Relaxed structures: P-3m1 PtSe2(0001) on P63/m Si3N4(0001)

4 cells of PtSe2(0001) on 1 of Si3N4(0001), with [2-1-10] along [11-20]; the film is strained by +1.8% and +1.8% in the plane and −2.7% along its normal. The learned potential PET-MAD placed the film on the substrate, for up to three pairs of terminations. DFT then relaxed up to 6 Å on each side of the interface, with the rest of the substrate held and the rest of the film rigid, and the same atoms of each slab alone.

The strained slab of P-3m1 PtSe2(0001) alone (12 Pt and 24 Se atoms), relaxed in r2SCAN+rVV10:
36
Lattice="7.5971 0 0 -3.7985 6.5793 0 0 0 25.92" pbc="T T F"
Se 0.008 2.198 6.514
Se 3.807 2.196 6.514
Se -1.891 5.487 6.514
Se 1.907 5.487 6.514
Pt 0.007 0.005 7.782
Pt 3.806 0.005 7.782
Pt -1.892 3.295 7.782
Pt 1.907 3.293 7.782
Se 1.906 1.1 9.034
Se 5.705 1.101 9.034
Se 0.008 4.39 9.033
Se 3.805 4.39 9.033
Se 0.009 2.207 11.697
Se 3.807 2.207 11.697
Se -1.891 5.497 11.697
Se 1.908 5.497 11.697
Pt 0.009 0.014 12.962
Pt 3.807 0.014 12.962
Pt -1.891 3.304 12.962
Pt 1.908 3.304 12.962
Se 1.908 1.11 14.226
Se 5.707 1.11 14.226
Se 0.009 4.4 14.226
Se 3.808 4.4 14.226
Se 0.011 2.206 16.888
Se 3.809 2.206 16.888
Se -1.888 5.495 16.888
Se 1.91 5.495 16.888
Pt 0.013 0.012 18.138
Pt 3.811 0.012 18.138
Pt -1.887 3.302 18.138
Pt 1.912 3.302 18.138
Se 1.911 1.109 19.406
Se 5.71 1.109 19.406
Se 0.012 4.398 19.406
Se 3.811 4.398 19.406
